Relaxed structures: amorphous As25Ge20Ga15S40

A learned potential made each cell by melting and quenching, and set its density. DFT then relaxed only the atoms.

A cell of the glass (20 As, 12 Ga, 16 Ge and 32 S atoms), relaxed in r2SCAN-D3:
80
Lattice="12.5235 0 0 0 12.5235 0 0 0 12.5235" pbc="T T T"
S 9.195 1.665 0
S 10.267 8.315 0.162
S 12.39 2.428 0.512
S 0.114 5.673 0.541
S 11.416 11.429 0.52
Ga 0.716 0.355 0.607
Ga 6.464 6.987 0.613
S 4.917 8.555 0.746
S 6.299 4.661 0.931
As 4.234 12.149 1.407
As 6.394 10.119 1.47
S 1.347 8.981 1.593
Ga 10.603 2.119 1.771
As 2.689 3.836 1.907
As 5.97 1.232 2.132
S 9.831 4.318 2.326
Ge 11.438 5.997 2.353
As 2.352 6.311 2.427
Ge 9.924 7.989 2.376
As 2.091 0.35 2.63
Ga 4.945 3.469 2.556
S 7.747 7.315 2.603
Ga 7.687 5.026 2.751
As 8.747 11.874 2.958
Ge 1.51 10.494 3.245
S 10.423 0.769 3.536
Ge 1.15 2.695 3.557
Ge 10.085 10.013 3.846
As 4.207 7.248 3.91
S 3.633 9.541 3.912
As 0.611 5.895 4.148
S 6.357 4.123 4.399
Ge 7.334 0.465 4.941
As 12.315 10.235 5.003
S 5.05 0.093 5.06
S 2.642 2.956 5.295
As 12.052 7.8 5.389
S 8.85 9.003 5.426
Ge 10.264 3.228 5.536
Ga 4.446 10.641 5.871
S 3.747 6.659 6.009
Ge 8.128 11 6.26
S 12.02 1.83 6.439
Ga 5.3 5.061 6.4
S 10.606 5.222 6.942
Ge 1.288 3.187 7.044
S 6.156 9.58 7.088
S 8.69 2.487 7.292
As 0.969 7.66 7.365
S 9.979 11.398 7.412
S 2.89 10.511 7.54
S 7.206 5.882 7.627
As 4.904 2.973 7.658
Ge 0.211 5.316 7.802
Ga 10.347 1.017 7.972
As 2.803 1.909 8.454
As 6.393 0.556 8.705
Ge 9.057 4.453 8.668
Ge 4.572 9.705 8.735
S 10.04 8.01 8.865
As 12.016 9.126 8.858
Ga 5.957 6.311 9.495
S 4.179 7.68 9.585
S 11.443 1.118 9.874
As 5.154 3.905 9.921
S 0.451 4.733 9.93
As 7.071 2.249 10.23
As 5.157 11.646 10.223
S 8.651 10.954 10.554
As 3.001 2.929 10.705
S 0.535 8.237 10.707
Ga 9.049 8.694 10.747
Ge 11.455 6.05 11.083
S 7.591 6.927 11.112
S 1.712 12.121 11.248
Ga 10.272 12.491 11.342
Ge 3.654 0.576 11.615
Ge 6.841 11.307 11.96
Ge 6.98 1.183 12.444
Ga 12.347 9.423 12.516

A cell of the glass (20 As, 12 Ga, 16 Ge and 32 S atoms), relaxed in r2SCAN-D3:
80
Lattice="12.5235 0 0 0 12.5235 0 0 0 12.5235" pbc="T T T"
S 1.499 12.072 0.081
Ga 5.983 12.427 0.12
S 5.458 2.08 0.165
Ga 10.648 7.75 0.166
S 11.169 9.989 0.269
Ge 0.999 9.894 0.41
S 8.019 11.565 0.593
S 12.308 3.19 1.053
Ga 7.145 3.292 1.111
Ge 0.884 5.221 1.175
S 8.926 2.075 1.737
Ga 4.415 5.762 1.789
S 4.875 11.409 1.907
As 11.906 6.935 2.09
Ga 10.355 3.644 2.282
S 6.482 5.018 2.408
As 9.732 5.956 2.546
Ge 3.941 0.976 2.65
S 2.508 4.89 2.663
S 4.823 7.997 2.729
Ge 7.29 8.003 2.741
Ge 7.021 10.732 2.667
S 1.513 9.53 2.983
S 11.926 0.141 3.054
Ge 0.755 2.032 3.067
As 6.088 1.83 3.683
Ga 0.94 11.46 4.048
As 7.72 0.087 4.205
Ge 3.412 8.899 4.246
S 11.645 3.396 4.326
S 2.854 0.046 4.742
S 9.433 9.657 4.754
As 4.185 5.606 4.998
As 9.729 5.979 5.028
As 11.99 6.959 5.29
As 8.085 7.881 5.264
Ge 4.166 10.922 5.578
Ge 5.617 2.632 5.924
As 2.663 7.258 5.937
Ge 11.036 9.027 6.146
Ge 6.416 11.844 6.125
S 7.398 4 6.175
S 0.155 10.654 6.17
Ge 11.332 2.769 6.439
As 3.564 3.806 6.543
As 4.984 7.124 6.785
S 0.72 1.613 6.902
S 9.827 1.019 7.085
As 0.191 5.92 7.423
Ga 11.791 12.349 7.389
S 5.901 1.037 7.471
S 3.312 10.618 7.617
S 7.147 10.412 7.661
As 10.679 4.628 7.829
Ge 6.883 4.633 8.249
S 10.415 9.124 8.259
As 4.472 5.257 8.363
S 8.075 6.484 8.572
Ga 5.199 10.161 8.749
Ga 12.012 7.681 9.016
Ga 0.608 1.877 9.281
Ge 9.593 1.87 9.356
S 12.211 12.212 9.649
S 5.26 8.138 9.714
S 1.246 9.012 9.657
As 7.329 2.786 9.883
As 11.371 3.442 9.859
S 2.713 1.978 10.006
Ga 8.782 6.258 10.677
S 4.935 11.582 10.748
S 11.182 6.511 10.817
Ga 2.956 0.054 11.007
As 10.488 0.33 11.03
Ge 9.325 10.568 11.206
Ge 2.101 8.081 11.443
S 8.207 4.132 11.476
As 1.865 5.653 11.466
As 4.554 8.279 11.825
As 4.319 5.794 11.889
S 8.385 7.715 12.311

A cell of the glass (20 As, 12 Ga, 16 Ge and 32 S atoms), relaxed in r2SCAN-D3:
80
Lattice="12.5235 0 0 0 12.5235 0 0 0 12.5235" pbc="T T T"
S 11.29 9.09 0.179
S 3.396 4.387 0.528
Ge 0.867 7.777 0.52
As 3.526 8.161 0.621
S 9.999 0.067 0.942
S 6.88 1.824 1.267
As 7.277 9.254 1.329
As 8.332 7.013 1.495
S 9.987 3.805 1.586
S 3.703 1.028 1.82
Ge 5.457 4.778 1.826
Ge 9.03 1.847 1.851
S 0.336 6.208 2.162
Ga 1.911 4.413 2.305
As 3.49 10 2.305
As 4.291 6.917 2.545
S 0.391 11.566 2.682
Ga 1.753 0.84 2.972
S 0.451 2.8 3.029
As 5.604 8.9 3.133
Ge 7.463 11.924 3.385
S 11.044 8.737 3.662
Ge 5.062 2.999 3.923
S 8.666 1.532 4.061
Ge 0.361 7.54 4.143
S 3.12 4.454 4.221
As 2.452 8.965 4.432
Ge 1.147 11.023 4.728
S 5.582 12.205 4.675
Ge 10.561 0.101 4.921
S 2.282 0.351 5.152
S 7.79 7.173 5.181
Ge 1.189 3.551 5.294
Ga 9.554 8.59 5.365
S 8.736 10.919 5.411
S 5.728 4.183 5.916
As 0.2 5.866 5.956
S 12.265 10.612 6.491
Ga 6.797 11.707 6.46
As 2.455 6.594 6.647
Ga 7.502 3.176 6.673
S 10.547 1.314 6.884
S 9.328 4.323 7.096
Ge 8.577 6.477 7.175
As 3.129 2.555 7.334
S 10.255 7.924 7.388
S 7.081 1.161 7.807
Ge 5.367 7.604 7.819
Ga 12.007 12.443 7.819
S 6.184 10.171 8.003
S 2.604 10.683 8.089
As 3.273 4.925 8.371
Ga 2.293 8.416 8.417
Ge 4.849 1.217 8.691
As 1.321 1.439 8.69
Ge 4.499 11.182 9.143
As 7.234 6.553 9.209
As 12.333 3.287 9.336
S 0.216 8.4 9.563
S 4.034 7.797 9.726
S 10.86 11.686 9.836
As 1.682 4.596 10.209
As 8.004 8.685 10.161
S 5.185 2.394 10.724
S 8.86 2.483 10.653
Ga 12.322 10.286 10.926
S 7.265 11.821 10.915
S 10.501 5.892 10.976
Ge 0.279 6.549 10.951
Ge 1.609 1.023 11.138
Ga 10.501 0.931 11.421
As 5.25 11.094 11.547
Ga 7.066 1.403 11.591
As 12.272 2.49 11.695
S 1.604 11.38 11.739
As 6.001 8.726 11.803
Ge 9.501 7.733 11.949
Ga 8.902 4.246 12.19
Ga 3.44 2.078 12.375
As 6.898 5.669 12.476

A cell of the glass (20 As, 12 Ga, 16 Ge and 32 S atoms), relaxed in r2SCAN-D3:
80
Lattice="12.5235 0 0 0 12.5235 0 0 0 12.5235" pbc="T T T"
S 8.17 0.567 0.11
Ga 10.246 12.35 0.419
S 8.206 7.38 0.706
As 8.97 3.571 0.779
Ga 1.921 4.623 0.842
As 0.937 10.536 0.795
S 1.34 6.767 1.005
Ge 10.868 5.157 1.059
Ga 9.571 9.119 1.111
Ge 6.883 11.607 1.199
Ga 5.49 5.108 1.535
Ge 0.637 0.4 1.715
S 12.473 3.573 1.778
S 5.09 7.297 1.806
S 3.645 3.814 2.122
Ga 2.936 7.64 2.279
As 2.784 10.078 2.37
S 5.588 0.279 2.502
S 11.309 8.723 2.463
S 8.04 10.145 2.516
As 7.517 4.283 2.609
S 10.791 12.36 2.669
Ge 10.48 6.72 2.99
Ge 7.932 6.721 3.101
Ge 8.835 1.504 3.318
Ge 2.921 1.078 4.142
Ga 12.343 3.904 4.051
Ga 3.395 4.635 4.264
Ge 9.61 10.775 4.283
Ge 1.624 10.306 4.446
S 2.946 6.84 4.505
S 10.344 2.891 4.734
S 11.789 6.01 4.735
Ga 5.858 12.088 4.659
S 5.08 9.888 4.798
S 5.506 4.383 5.038
S 1.75 3.271 5.15
S 1.107 12.275 5.148
S 8.12 12.5 5.118
S 4.46 0.854 5.856
S 0.696 9.062 5.975
Ge 1.207 6.783 6.057
S 8.35 5.905 6.332
Ge 5.98 6.093 6.375
Ge 5.946 8.71 6.447
Ga 9.31 3.794 6.636
S 8.132 9.313 6.551
As 10.721 0.068 7.22
S 7.588 2.569 7.327
As 12.46 1.772 7.515
Ga 9.015 7.63 7.767
S 11.226 7.585 8.095
As 2.864 10.527 8.125
As 3.363 7.098 8.191
Ge 8.822 1.072 8.424
As 11.101 3.678 8.392
S 4.354 3.553 8.564
As 5.262 5.576 8.701
As 4.779 9.053 8.679
As 7.21 11.756 8.879
Ge 12.202 5.959 9.324
As 11.855 0.344 9.44
S 7.948 7.93 9.835
As 1.248 9.495 9.766
As 3.078 12.258 9.872
As 10.19 2.178 10.143
As 1.934 7.105 10.18
Ge 5.422 12.278 10.585
Ge 7.97 10.225 10.687
Ga 4.21 3.309 10.829
As 7.788 4.105 11.174
S 2.048 3.746 11.32
Ga 8.823 6.321 11.274
S 11.148 6.269 11.431
As 2.658 10.425 11.566
S 5.711 4.969 11.741
S 10.115 10.252 11.723
S 5.246 1.571 11.857
As 5.844 10.195 11.995
S 12.019 0.973 12.293

A cell of the glass (20 As, 12 Ga, 16 Ge and 32 S atoms), relaxed in r2SCAN-D3:
80
Lattice="12.5235 0 0 0 12.5235 0 0 0 12.5235" pbc="T T T"
S 7.94 5.208 0.062
Ge 6.338 10.778 0.089
S 0.872 3.25 0.621
As 4.301 4.042 0.843
As 2.031 5.214 0.876
S 7.271 2.04 1.704
S 9.312 11.634 1.692
As 4.018 0.063 2.072
Ge 6.504 12.352 2.098
As 1.162 0.045 2.321
Ga 8.436 5.661 2.338
S 8.727 7.909 2.284
Ge 9.642 1.716 2.428
S 10.248 4.354 2.407
As 3.748 2.401 2.58
As 1.126 2.52 2.767
S 2.678 8.744 2.786
S 11.795 9.404 3.019
S 5.944 9.511 3.43
S 0.717 5.859 3.726
S 6.906 5.038 3.891
Ge 12.034 11.537 3.883
Ga 0.904 8.048 4.021
Ga 9.978 8.401 4.015
Ga 11.278 4.934 4.336
Ge 3.999 9.171 4.465
Ga 6.51 0.433 4.564
S 8.67 1.312 4.742
As 4.771 2.321 4.903
S 3.218 11.352 5.232
Ga 10.117 12.165 5.277
As 2.377 1.93 5.428
S 11.656 2.938 5.363
Ga 7.084 9.663 5.368
S 10.142 6.613 5.504
Ga 7.903 5.954 5.632
S 9.321 9.957 5.603
Ge 1.008 10.876 5.799
S 0.916 8.692 6.204
As 2.249 4.284 6.297
Ge 4.694 4.659 6.33
Ge 4.215 7.618 6.468
S 6.509 11.582 6.48
S 6.7 7.752 6.556
Ga 4.348 11.167 7.245
S 10.903 0.221 7.462
Ga 10.999 2.649 7.488
Ge 2.136 1.266 7.765
As 8.144 4.77 7.881
S 8.76 2.67 8
As 0.47 11.919 7.996
S 4.004 9.155 8.147
S 3.984 0.381 8.614
As 11.875 5.856 8.619
As 2.122 3.532 8.726
Ge 5.83 4.468 8.858
S 9.297 7.987 9.184
As 12.263 3.557 9.422
Ge 6.878 8.699 9.475
As 9.616 5.772 9.646
S 5.733 6.546 9.937
As 1.363 9.407 10.367
S 6.091 2.72 10.515
Ge 0.278 7.08 10.669
S 10.68 10.795 10.998
S 7.398 12.05 11.051
S 2.08 5.777 11.191
As 4.282 10.823 11.191
Ge 3.715 2.669 11.327
Ga 9.71 8.623 11.441
S 9.835 1.929 11.763
S 3.012 9.079 11.916
Ga 7.74 2.905 12.146
As 7.34 8.621 12.056
Ge 9.308 12.319 12.155
Ge 3.331 0.299 12.282
S 11.27 7.216 12.316
As 0.075 10.301 12.293
As 0.754 0.169 12.408
Ge 5.911 6.468 12.352

A cell of the glass (20 As, 12 Ga, 16 Ge and 32 S atoms), relaxed in r2SCAN-D3:
80
Lattice="12.5235 0 0 0 12.5235 0 0 0 12.5235" pbc="T T T"
Ge 11.183 1.779 0.09
Ge 5.168 2.247 0.242
S 3.098 1.149 0.437
Ga 6.392 5.652 0.445
S 7.101 11.118 0.403
S 4.567 4.317 0.664
Ge 3.54 7.918 0.694
S 3.395 10.135 0.848
S 11.975 9.081 0.916
Ga 9.182 2.941 1.045
Ge 10.273 6.483 1.351
S 5.615 7.561 1.387
Ge 1.754 2.862 1.633
S 0.061 0.915 1.708
S 11.622 4.572 1.713
S 8.231 4.917 1.709
S 2.003 6.667 1.978
Ga 7.334 12.289 2.294
S 5.729 1.471 2.358
Ge 3.695 0.209 2.643
Ge 0.548 8.259 2.628
S 8.973 1.395 2.804
Ga 10.995 0.564 3.351
S 2.888 2.287 3.693
S 11.23 7.345 3.665
Ga 11.629 5.084 3.932
As 2.011 9.728 3.898
S 11.026 10.814 3.933
S 7.923 8.227 4.122
As 6.002 9.438 4.09
Ge 3.249 5.597 4.17
As 7.101 11.568 4.578
S 9.685 4.3 4.764
Ga 8.975 10.071 4.913
S 1.056 4.816 5.151
S 11.865 1.494 5.262
Ga 1.355 2.547 5.33
As 0.446 10.954 5.308
Ge 2.93 7.952 5.38
S 6.574 3.942 5.947
S 8.826 1.208 6.324
Ge 10.396 2.934 6.343
Ge 4.356 4.33 6.333
Ge 4.942 9.113 6.343
As 5.167 0.468 6.594
S 1.202 7.595 6.749
S 9.074 9.864 7.221
As 0.543 9.613 7.382
S 1.609 1.849 7.451
S 4.378 11.06 7.511
Ge 3.751 2.283 7.598
S 10.121 6.507 7.574
As 6.293 7.401 7.585
Ga 9.408 12.094 7.793
As 7.582 3.583 7.901
Ga 10.933 8.606 8.036
Ge 11.276 4.654 8.177
As 4.341 5.959 8.158
S 11.491 12.435 8.371
Ge 6.516 1.396 8.475
As 1.051 5.285 8.926
As 5.862 4.571 9.44
S 7.616 12.132 9.386
As 3.773 8.852 9.764
As 6.226 8.316 9.882
As 4.759 2.34 9.971
S 11.029 9.085 10.34
Ga 11.629 11.313 10.263
As 10.48 3.952 10.361
As 12.331 2.27 10.54
As 7.196 6.198 10.711
As 12.176 5.74 10.965
S 1.242 11.178 11.026
As 1.417 4.051 11.062
As 2.486 7.321 11.115
Ge 3.799 10.954 11.229
Ga 0.692 9.017 11.534
Ga 8.113 0.055 11.61
S 7.534 2.259 11.952
S 10.352 12.202 12.045
